Relaxed point defects in HfSnO4 (Cmmm)

Each is one defect in a periodic cell, named by the atoms that it adds and removes. Nearby atoms may have rearranged, and its site needn't be the most stable one. Unless it was free, the lattice is the bulk crystal's, which may come from another functional.

One O vacancy (Hf12O47Sn12, charge -2), loosely relaxed in r2SCAN:
71
Lattice="6.7788 -6.8307 0 6.7788 6.8307 0 6.7788 0 9.6043" pbc="T T T"
Hf 3.336 -3.359 0.001
Hf 10.221 -3.359 0.001
O 3.394 1.372 0.001
O 10.163 1.372 0.001
O 6.778 2.084 0.001
Sn 6.779 -3.654 1.525
O 4.571 -3.332 1.59
O 8.986 -3.331 1.591
O 1.309 0.044 1.587
Sn 3.386 0.045 1.599
O 5.444 0.015 1.603
O 8.112 0.016 1.603
Sn 10.17 0.044 1.599
O 12.247 0.043 1.587
O 4.76 3.43 1.619
Sn 6.778 3.357 1.621
O 8.797 3.43 1.62
O 10.153 -5.474 3.213
Hf 10.16 -3.375 3.2
O 6.778 -2.146 3.169
O 13.557 -2.095 3.19
O 10.198 -1.291 3.188
Hf 6.778 -0.082 3.18
Hf 13.557 -0.002 3.23
O 10.182 1.356 3.213
O 6.778 2.037 3.209
Hf 10.176 3.455 3.2
O 10.139 5.539 3.188
O 13.556 1.973 3.448
Sn 10.167 -6.819 4.8
O 8.857 -3.369 4.801
O 11.486 -3.371 4.806
Sn 13.557 -3.405 4.795
O 5.449 -0.078 4.776
O 8.108 -0.078 4.775
O 12.227 -0.085 4.826
O 14.887 -0.084 4.826
Sn 10.169 0.011 4.801
Sn 13.557 3.423 4.82
O 8.85 3.459 4.805
O 11.479 3.462 4.801
O 6.779 1.975 6.174
O 10.184 -5.474 6.385
Hf 10.181 -3.375 6.407
O 6.778 -2.096 6.419
O 10.142 -1.292 6.415
Hf 13.558 -0.097 6.421
Hf 6.779 -0.007 6.367
O 10.153 1.357 6.386
O 13.557 2.036 6.402
Hf 10.154 3.456 6.406
O 10.193 5.539 6.414
O 13.558 -2.154 6.45
O 11.363 -3.345 8.016
O 15.752 -3.345 8.017
O 8.092 0.032 8.008
Sn 10.167 0.047 8.002
O 12.223 0.032 7.996
O 14.892 0.032 7.996
Sn 16.949 0.047 8.001
O 19.023 0.032 8.009
O 11.533 3.433 7.983
Sn 13.558 3.352 7.985
O 15.581 3.433 7.984
Sn 13.558 -3.693 8.107
O 13.558 -2.018 9.57
O 10.106 -1.274 9.603
O 17.009 -1.273 9.602
Hf 13.557 -0.086 9.6
O 13.557 4.77 9.602
Hf 13.558 6.755 9.597

One O vacancy (Hf12O47Sn12, charge -1, atomic moments summing to 0.8 μB), loosely relaxed in r2SCAN:
71
Lattice="6.7788 -6.8307 0 6.7788 6.8307 0 6.7788 0 9.6043" pbc="T T T"
O 3.343 -1.292 0.001
O 10.214 -1.292 0
Hf 6.778 -0.038 0.001
O 3.403 1.359 0.002
O 10.153 1.358 0.001
O 6.779 2.088 0.002
Hf 3.43 3.453 0.001
Hf 10.127 3.453 0.001
O 6.778 4.739 0
Sn 6.778 -3.578 1.512
O 4.618 -3.381 1.59
O 8.938 -3.38 1.59
O 1.309 0.044 1.58
Sn 3.388 0.035 1.601
O 5.449 0.023 1.606
O 8.107 0.023 1.605
Sn 10.168 0.035 1.601
O 12.247 0.043 1.58
O 4.745 3.426 1.617
Sn 6.778 3.358 1.631
O 8.811 3.425 1.618
O 6.778 -2.141 3.144
O 10.157 -5.484 3.214
Hf 10.16 -3.392 3.202
O 13.557 -2.091 3.195
O 10.186 -1.305 3.189
Hf 6.778 -0.064 3.187
Hf 13.557 0.003 3.221
O 10.178 1.346 3.214
O 6.778 2.046 3.223
Hf 10.175 3.439 3.202
O 10.15 5.526 3.189
O 13.557 2.025 3.33
Sn 10.167 -6.826 4.802
Sn 6.778 -3.412 4.8
O 8.853 -3.382 4.803
O 11.485 -3.383 4.804
Sn 13.557 -3.409 4.811
O 5.455 -0.056 4.79
O 8.102 -0.056 4.789
O 12.234 -0.058 4.816
O 14.88 -0.058 4.815
Sn 10.168 0.005 4.803
O 8.851 3.448 4.805
O 11.482 3.448 4.802
O 6.779 2.021 6.279
O 10.179 -5.485 6.389
Hf 10.177 -3.392 6.406
O 6.778 -2.092 6.413
O 10.152 -1.305 6.417
Hf 13.557 -0.074 6.42
Hf 6.779 -0.001 6.381
O 10.157 1.346 6.39
O 13.558 2.043 6.385
Hf 10.158 3.439 6.406
O 10.183 5.525 6.416
O 13.557 -2.148 6.472
O 11.401 -3.386 8.017
O 15.713 -3.386 8.017
O 8.089 0.039 8.023
Sn 10.168 0.036 8.005
O 12.229 0.03 7.999
O 14.886 0.029 8
Sn 16.947 0.036 8.004
O 19.026 0.039 8.023
O 11.522 3.426 7.988
Sn 13.557 3.354 7.976
O 15.592 3.427 7.988
Sn 13.556 -3.606 8.111
O 13.557 -2.014 9.594
Hf 13.558 6.708 9.602

One O vacancy (Hf24O95Sn24, charge +2), loosely relaxed in r2SCAN:
143
Lattice="-13.5577 0 0 -6.7788 -6.8307 9.6043 -6.7788 6.8307 9.6043" pbc="T T T"
O -12.264 0.083 1.545
O -1.294 0.084 1.545
Sn -10.169 0.019 1.594
O -8.103 0.018 1.593
O -5.455 0.018 1.594
Sn -3.389 0.019 1.594
O -13.558 -2.06 3.176
O -6.779 -2.067 3.167
O -10.201 -1.318 3.186
O -3.356 -1.318 3.186
Hf -13.558 0.033 3.205
Hf -6.779 0.025 3.184
O -10.184 1.34 3.199
O -3.374 1.34 3.199
O -13.557 2.131 3.224
O -6.778 2.114 3.192
O -15.629 -3.399 4.808
Sn -13.558 -3.368 4.82
O -11.487 -3.399 4.808
O -14.87 0.021 4.793
O -12.245 0.021 4.793
Sn -10.17 0.004 4.799
O -8.102 0.026 4.781
O -5.456 0.026 4.782
Sn -3.388 0.004 4.799
O -15.626 3.421 4.817
O -11.489 3.422 4.817
Sn -13.558 3.419 4.879
O -6.779 -2.019 6.269
Hf -16.944 -3.415 6.384
Hf -10.171 -3.415 6.384
O -13.558 -2.065 6.418
O -16.961 -1.331 6.401
O -10.154 -1.331 6.401
Hf -13.558 0.011 6.415
Hf -6.779 0.052 6.364
O -16.96 1.335 6.404
O -10.156 1.335 6.404
O -13.557 2.091 6.441
O -6.779 2.1 6.356
Hf -16.95 3.423 6.411
Hf -10.165 3.423 6.411
Sn -6.779 -3.238 7.826
O -18.326 -3.45 8.019
O -8.789 -3.451 8.02
O -15.652 -3.4 8.001
Sn -13.557 -3.401 8.011
O -11.463 -3.4 8.001
O -19.033 -0.043 7.998
Sn -16.95 0.001 8.002
O -14.881 0.004 8.005
O -12.235 0.003 8.005
Sn -10.165 0.001 8.002
O -8.082 -0.042 7.998
Sn -6.779 3.347 7.964
O -18.286 3.402 8.006
O -15.637 3.427 8.009
Sn -13.558 3.435 8.026
O -11.478 3.428 8.009
O -8.83 3.402 8.006
Hf -13.558 -6.812 9.604
O -16.943 -5.482 9.604
O -10.173 -5.482 9.604
O -13.557 -4.726 9.604
Hf -16.933 -3.405 9.604
Hf -10.182 -3.405 9.604
O -6.779 -2.228 9.604
O -13.558 -2.076 9.604
O -16.97 -1.331 9.604
O -10.145 -1.331 9.604
Hf -13.558 0.01 9.604
Hf -6.779 0.004 9.604
O -16.969 1.329 9.604
O -10.146 1.329 9.604
O -6.779 2.042 9.604
O -13.557 2.095 9.604
Hf -16.947 3.414 9.604
Hf -10.168 3.414 9.604
O -6.779 4.633 9.604
O -13.558 4.766 9.604
O -16.999 5.509 9.604
O -10.115 5.509 9.604
Hf -6.779 6.551 9.604
O -18.326 -3.45 11.189
O -8.789 -3.451 11.189
O -15.652 -3.4 11.207
Sn -13.558 -3.401 11.198
O -11.463 -3.4 11.207
O -19.033 -0.043 11.211
Sn -16.95 0.001 11.207
O -14.881 0.004 11.203
O -12.235 0.003 11.203
Sn -10.165 0.001 11.206
O -8.082 -0.043 11.211
Sn -20.336 3.347 11.244
O -18.286 3.402 11.202
O -15.637 3.427 11.2
Sn -13.558 3.435 11.183
O -11.478 3.428 11.199
O -8.83 3.402 11.202
Sn -20.336 -3.237 11.382
Hf -16.944 -3.415 12.824
Hf -10.171 -3.415 12.824
O -13.558 -2.065 12.79
O -16.961 -1.331 12.807
O -10.153 -1.331 12.807
Hf -13.558 0.011 12.794
Hf -20.337 0.052 12.844
O -16.96 1.335 12.804
O -10.156 1.335 12.804
O -13.557 2.091 12.767
Hf -16.95 3.423 12.797
Hf -10.165 3.423 12.797
O -20.337 -2.019 12.94
O -20.336 2.1 12.852
Sn -13.557 3.418 14.33
O -15.629 -3.399 14.4
Sn -13.558 -3.368 14.388
O -11.486 -3.399 14.4
O -21.659 0.027 14.427
O -19.013 0.026 14.427
Sn -16.946 0.004 14.409
O -14.87 0.021 14.415
O -12.245 0.021 14.415
Sn -10.17 0.004 14.409
O -15.626 3.421 14.392
O -11.489 3.422 14.392
O -20.337 -2.067 16.042
O -13.558 -2.06 16.032
O -23.759 -1.318 16.022
O -16.914 -1.318 16.022
Hf -20.337 0.025 16.024
Hf -13.558 0.033 16.003
O -23.742 1.34 16.01
O -16.931 1.34 16.01
O -20.336 2.114 16.016
O -13.557 2.131 15.984
Sn -23.727 0.019 17.614
O -21.66 0.018 17.615
O -19.013 0.018 17.615
Sn -16.947 0.019 17.614
O -25.821 0.084 17.664
O -14.852 0.084 17.663

One O vacancy (Hf24O95Sn24, charge +1, atomic moments summing to 0.7 μB), loosely relaxed in r2SCAN:
143
Lattice="-13.5577 0 0 -6.7788 -6.8307 9.6043 -6.7788 6.8307 9.6043" pbc="T T T"
Sn -10.166 0.012 1.596
O -8.099 0.003 1.599
O -5.459 0.003 1.599
Sn -3.392 0.012 1.596
O -12.255 0.058 1.555
O -1.302 0.057 1.555
O -13.558 -2.079 3.178
O -6.779 -2.081 3.191
O -10.191 -1.325 3.188
O -3.366 -1.325 3.188
Hf -13.558 0.011 3.203
Hf -6.779 0.008 3.197
O -10.175 1.333 3.201
O -3.383 1.333 3.201
O -13.558 2.089 3.221
O -6.779 2.093 3.202
O -15.627 -3.41 4.803
Sn -13.558 -3.395 4.81
O -11.488 -3.41 4.802
O -8.85 -3.409 4.795
O -4.707 -3.409 4.794
O -14.872 0.003 4.791
O -12.244 0.003 4.791
Sn -10.169 -0.003 4.799
O -8.1 -0.005 4.797
O -5.458 -0.006 4.797
Sn -3.389 -0.003 4.799
O -15.629 3.421 4.809
Sn -13.558 3.419 4.827
O -11.487 3.421 4.809
Hf -16.947 -3.416 6.395
Hf -10.168 -3.416 6.395
O -13.558 -2.076 6.406
O -6.779 -2.086 6.384
O -16.952 -1.332 6.403
O -10.163 -1.332 6.403
Hf -13.558 0.005 6.407
Hf -6.779 -0.005 6.392
O -16.951 1.331 6.401
O -10.166 1.331 6.401
O -13.557 2.088 6.414
O -6.779 2.073 6.371
Hf -16.95 3.418 6.407
Hf -10.166 3.418 6.407
O -18.274 -3.442 8.017
O -15.629 -3.409 7.996
Sn -13.558 -3.411 8.005
O -11.486 -3.409 7.996
O -8.842 -3.442 8.017
Sn -6.779 -3.383 7.958
O -19.023 -0.008 8.003
Sn -16.948 0.001 8.002
O -14.878 0.002 8.002
O -12.238 0.002 8.003
Sn -10.167 0.001 8.002
O -8.093 -0.008 8.002
O -18.279 3.405 8.006
O -15.633 3.42 8.007
Sn -13.558 3.421 8.01
O -11.483 3.42 8.007
O -8.836 3.405 8.006
Sn -6.779 3.353 7.972
Hf -13.558 -6.826 9.604
O -16.932 -5.491 9.604
O -10.184 -5.491 9.604
O -13.558 -4.741 9.604
Hf -16.927 -3.407 9.604
Hf -10.188 -3.407 9.604
O -13.558 -2.082 9.604
O -6.779 -2.112 9.605
O -16.953 -1.329 9.604
O -10.162 -1.329 9.604
Hf -13.558 0.003 9.604
Hf -6.779 0.002 9.604
O -16.954 1.331 9.604
O -10.161 1.331 9.604
O -13.557 2.089 9.604
O -6.779 2.069 9.604
Hf -16.947 3.414 9.604
Hf -10.168 3.414 9.604
O -6.779 4.679 9.604
O -13.558 4.751 9.604
O -16.979 5.505 9.604
O -10.136 5.505 9.604
Hf -6.779 6.611 9.603
O -18.275 -3.443 11.19
O -15.63 -3.409 11.212
Sn -13.558 -3.411 11.203
O -11.486 -3.409 11.212
O -8.84 -3.443 11.19
O -19.023 -0.007 11.206
Sn -16.948 0.001 11.206
O -14.878 0.002 11.205
O -12.238 0.002 11.205
Sn -10.167 0.001 11.206
O -8.093 -0.007 11.206
Sn -20.337 3.354 11.236
O -18.279 3.406 11.202
O -15.633 3.42 11.201
Sn -13.558 3.421 11.198
O -11.483 3.42 11.201
O -8.836 3.405 11.202
Sn -20.336 -3.377 11.253
Hf -16.947 -3.416 12.813
Hf -10.168 -3.416 12.813
O -20.337 -2.083 12.827
O -13.558 -2.076 12.802
O -16.953 -1.332 12.805
O -10.162 -1.332 12.805
Hf -20.337 -0.003 12.817
Hf -13.558 0.005 12.8
O -16.95 1.331 12.807
O -10.166 1.331 12.807
O -20.336 2.075 12.836
O -13.558 2.088 12.794
Hf -16.95 3.418 12.801
Hf -10.166 3.418 12.801
O -15.627 -3.411 14.405
Sn -13.558 -3.396 14.398
O -11.488 -3.41 14.405
O -21.657 -0.004 14.411
O -19.016 -0.004 14.411
Sn -16.947 -0.003 14.409
O -14.872 0.002 14.417
O -12.244 0.002 14.417
Sn -10.169 -0.003 14.409
Sn -13.558 3.418 14.382
O -20.337 -2.08 16.017
O -13.558 -2.08 16.03
O -23.749 -1.325 16.02
O -16.924 -1.325 16.02
Hf -20.337 0.008 16.011
Hf -13.558 0.01 16.004
O -23.733 1.333 16.006
O -16.941 1.333 16.006
O -20.336 2.094 16.006
O -13.557 2.088 15.985
Sn -23.723 0.012 17.612
O -21.656 0.003 17.609
O -19.017 0.003 17.609
Sn -16.95 0.012 17.612
O -25.813 0.057 17.652
O -14.86 0.057 17.652
